Relaxed crystal structures

Hg3ZnS4 (I-42m), relaxed in r2SCAN:
{"group": "I-42m", "cell": {"a": 5.792, "c": 11.545}, "sites": [["Zn", "2a", 0, 0, 0], ["Hg", "2b", 0, 0, 0.5], ["Hg", "4d", 0, 0.5, 0.25], ["S", "8i", 0.233, 0.233, 0.1174]]}

HgS (P3121), relaxed in r2SCAN:
{"group": "P3_121", "cell": {"a": 4.268, "c": 9.641}, "sites": [["Hg", "3a", 0.7457, 0, "1/3"], ["S", "3b", 0.4717, 0, "5/6"]]}

HgS2 (Pa-3), relaxed in r2SCAN:
{"group": "Pa-3", "cell": {"a": 6.448}, "sites": [["Hg", "4a", 0, 0, 0], ["S", "8c", 0.4078, 0.4078, 0.4078]]}

CdS2 (Pa-3), relaxed in r2SCAN:
{"group": "Pa-3", "cell": {"a": 6.347}, "sites": [["Cd", "4a", 0, 0, 0], ["S", "8c", 0.4053, 0.4053, 0.4053]]}

HgS2 (C2/c), relaxed in r2SCAN:
{"group": "C2/c", "cell": {"a": 7.776, "b": 4.231, "c": 9.806, "beta": 104.99}, "sites": [["Hg", "4a", 0, 0, 0], ["S", "8f", -0.0942, 0.3632, 0.1549]]}

HgS (Pnma), relaxed in r2SCAN:
{"group": "Pnma", "cell": {"a": 7.226, "b": 6.579, "c": 4.355}, "sites": [["Hg", "4c", 0.1061, 0.25, 0.2405], ["S", "4c", 0.3509, 0.25, 0.6005]]}

HgS (C2/c), relaxed in r2SCAN:
{"group": "C2/c", "cell": {"a": 7.276, "b": 4.327, "c": 7.229, "beta": 114.29}, "sites": [["Hg", "4a", 0, 0, 0], ["S", "4e", 0, 0.3526, 0.25]]}

Hg11ZnS12 (P1), relaxed in r2SCAN:
{"group": "P1", "cell": {"a": 8.386, "b": 9.213, "c": 9.096, "alpha": 88.04, "beta": 107.23, "gamma": 65.87}, "sites": [["Zn", "1a", 0.0602, 0.9817, 0.0942], ["Hg", "1a", 0.7553, 0.3307, 0.159], ["Hg", "1a", 0.5028, 0.6608, 0.3375], ["Hg", "1a", 0.2726, 0.0116, 0.5106], ["Hg", "1a", -0.0014, 0.3344, 0.675], ["Hg", "1a", 0.7587, 0.6735, 0.837], ["Hg", "1a", 0.5067, 0.0013, 0.0019], ["Hg", "1a", 0.2477, 0.3421, 0.1575], ["Hg", "1a", 0.0075, 0.6617, 0.3337], ["Hg", "1a", 0.7824, 0.0115, 0.504], ["Hg", "1a", 0.5069, 0.3317, 0.6752], ["Hg", "1a", 0.2513, 0.6834, 0.8406], ["S", "1a", 0.892, 0.2426, 0.9673], ["S", "1a", 0.3532, 0.9493, 0.28], ["S", "1a", 0.864, 0.6205, 0.6212], ["S", "1a", 0.3667, 0.2876, 0.9492], ["S", "1a", 0.8781, 0.9477, 0.2804], ["S", "1a", 0.3774, 0.618, 0.6357], ["S", "1a", 0.1017, 0.7348, 0.0285], ["S", "1a", 0.6195, 0.3777, 0.3581], ["S", "1a", 0.1174, 0.0487, 0.6966], ["S", "1a", 0.625, 0.7158, 0.0368], ["S", "1a", 0.1233, 0.3778, 0.3629], ["S", "1a", 0.6114, 0.0485, 0.6788]]}

HgS (C2/c), relaxed in r2SCAN:
{"group": "C2/c", "cell": {"a": 7.31, "b": 4.308, "c": 13.375, "beta": 104.54}, "sites": [["Hg", "4a", 0, 0, 0], ["Hg", "4e", 0, 0.3635, 0.25], ["S", "8f", 0.1849, 0.3309, 0.1273]]}
